Relaxed structures from a DFT study of gaseous NiPr; name: isopropylnitrene

They can include metastable forms and fragments. An ion may have rearranged or come apart. Learned potentials proposed many of the starting structures.

The neutral form of the molecule with SMILES CC(C)[N] (3 C, 7 H and 1 N atoms, triplet), relaxed in ωB97X-D3(BJ):
11
pbc="F F F"
C 1.296 -0.06 -0.06
C -0.09 0.599 0
C -1.217 -0.439 0.114
N -0.293 1.416 -1.143
H 1.36 -0.727 -0.923
H 1.468 -0.647 0.846
H 2.083 0.692 -0.143
H -0.129 1.262 0.882
H -1.198 -1.112 -0.746
H -1.086 -1.032 1.022
H -2.194 0.047 0.152

The cation of the molecule with SMILES CC(C)[N] (3 C, 7 H and 1 N atoms, charge +1, doublet), relaxed in ωB97X-D3(BJ):
11
pbc="F F F"
C 1.881 0.23 -0.582
C -0.633 0.318 0.031
C -1.67 -0.556 0.663
N 0.552 0 -0.142
H 2.142 -0.504 -1.345
H 2.56 0.181 0.271
H 1.91 1.24 -1.018
H -0.924 1.324 -0.312
H -1.26 -1.519 0.959
H -2.074 -0.027 1.53
H -2.484 -0.687 -0.055

The anion of the molecule with SMILES CC(C)[N] (3 C, 7 H and 1 N atoms, charge -1, doublet), relaxed in ωB97X-D3(BJ):
11
pbc="F F F"
C -1.226 0.274 0.245
C -0.06 -0.463 -0.449
C 1.271 0.064 0.126
N -0.105 -0.298 -1.845
H -1.23 0.093 1.331
H -1.143 1.349 0.052
H -2.18 -0.072 -0.168
H -0.132 -1.533 -0.066
H 1.352 1.139 -0.072
H 2.111 -0.436 -0.365
H 1.342 -0.117 1.21

The neutral form of the molecule with SMILES CC(C)=[N] (3 C, 6 H and 1 N atoms, doublet), relaxed in ωB97X-D3(BJ):
10
pbc="F F F"
C -1.292 -0.062 0.17
C 0.01 0.541 -0.318
C 1.287 -0.212 -0.008
N 0.029 1.615 -0.95
H -1.421 -1.056 -0.264
H -1.262 -0.17 1.257
H -2.137 0.567 -0.107
H 2.153 0.316 -0.404
H 1.239 -1.212 -0.448
H 1.394 -0.326 1.073

The cation of the molecule with SMILES CC(C)=[N] (3 C, 6 H and 1 N atoms, charge +1, singlet), relaxed in ωB97X-D3(BJ):
10
pbc="F F F"
C -1.976 0.197 0.306
C -0.551 0.055 0.085
C 1.985 -0.197 -0.307
N 0.568 -0.056 -0.088
H -2.459 -0.767 0.127
H -2.145 0.515 1.337
H -2.368 0.946 -0.386
H 2.216 0.216 -1.288
H 2.228 -1.258 -0.264
H 2.503 0.352 0.478

The anion of the molecule with SMILES CC(C)=[N] (3 C, 6 H and 1 N atoms, charge -1, singlet), relaxed in ωB97X-D3(BJ):
10
pbc="F F F"
C -1.269 -0.077 0.184
C 0.006 0.627 -0.371
C 1.266 -0.216 -0.009
N 0.016 1.695 -1.005
H -1.393 -1.086 -0.24
H -1.225 -0.197 1.277
H -2.14 0.528 -0.075
H 2.148 0.294 -0.401
H 1.214 -1.229 -0.439
H 1.375 -0.34 1.08
